Relaxed point defects in Ag2CdSnSe3S (Cm)

Each is one defect in a periodic cell, named by the atoms that it adds and removes. Nearby atoms may have rearranged, and its site needn't be the most stable one. Unless it was free, the lattice is the bulk crystal's, which may come from another functional.

One Ag vacancy (Ag15Cd8S8Se24Sn8), relaxed in r2SCAN+rVV10:
63
Lattice="-8.2898 -8.3996 0.0004 -8.2898 8.3996 0.0004 24.7984 0 -12.2326" pbc="T T T"
Ag 12.355 -2.212 -12.224
Ag 16.462 -2.16 -12.085
Ag 16.528 6.549 -12.136
Se 16.688 -4.475 -10.928
Se 12.449 0.049 -10.851
Se 20.743 0.016 -10.825
S 8.098 0.213 -10.78
Se 16.637 4.224 -10.843
S 12.327 -4.23 -10.731
S 16.428 -0.039 -10.718
S 12.326 4.182 -10.7
Cd 14.541 -4.242 -9.398
Cd 10.203 0.042 -9.376
Sn 10.374 -4.186 -9.272
Sn 6.221 0.007 -9.287
Sn 14.461 -0.013 -9.272
Cd 18.571 0.007 -9.297
Sn 10.324 4.191 -9.294
Cd 14.464 4.195 -9.291
Se 10.334 -2.112 -7.774
Se 6.162 6.305 -7.785
Se 6.21 -6.373 -7.727
Se 2.012 -2.164 -7.746
Se 6.175 -2.037 -7.737
Se 6.132 2.049 -7.737
Se 1.999 2.172 -7.731
Se 10.363 2.158 -7.73
Ag 8.239 2.249 -6.188
Ag 4.135 -6.469 -6.1
Ag -0.079 -2.253 -6.13
Ag 8.268 -2.214 -6.134
Ag 4.083 -1.96 -6.116
Ag 4.064 1.984 -6.102
Ag 4.107 6.442 -6.118
Ag -0.041 2.237 -6.037
Se 4.225 -4.209 -4.698
Se 0.072 -0.032 -4.693
Se 8.387 0.028 -4.714
Se 4.17 4.213 -4.661
S -0.11 -4.219 -4.573
S 4.047 0.009 -4.555
S -0.091 4.243 -4.554
S -4.189 -0.013 -4.518
Cd 2.042 -4.213 -3.166
Cd 6.211 0.019 -3.167
Sn -2.072 -4.17 -3.122
Sn -6.189 -0.027 -3.116
Sn 2.083 0.028 -3.094
Cd -2.058 0.109 -3.059
Cd 2.021 4.104 -3.059
Sn -2.058 4.187 -3.096
Se -10.35 -2.131 -1.603
Se -6.271 -2.06 -1.572
Se -2.046 -2.134 -1.581
Se -6.196 2.03 -1.594
Se -10.404 2.177 -1.595
Se -6.239 6.34 -1.605
Se -6.49 -6.421 -1.5
Se -1.812 2.235 -1.502
Ag -4.009 2.215 -0.116
Ag -12.604 2.275 -0.123
Ag -4.158 -2.23 -0.005
Ag -8.308 1.96 -0.001
